Relaxed crystal structures

Ti3AlC2 (P63/mmc), no spin, relaxed in r2SCAN:
{"group": "P6_3/mmc", "cell": {"a": 3.069, "c": 18.64}, "sites": [["Ti", "2a", 0, 0, 0], ["Ti", "4f", "1/3", "2/3", 0.127], ["Al", "2b", 0, 0, 0.25], ["C", "4f", "1/3", "2/3", 0.5694]]}
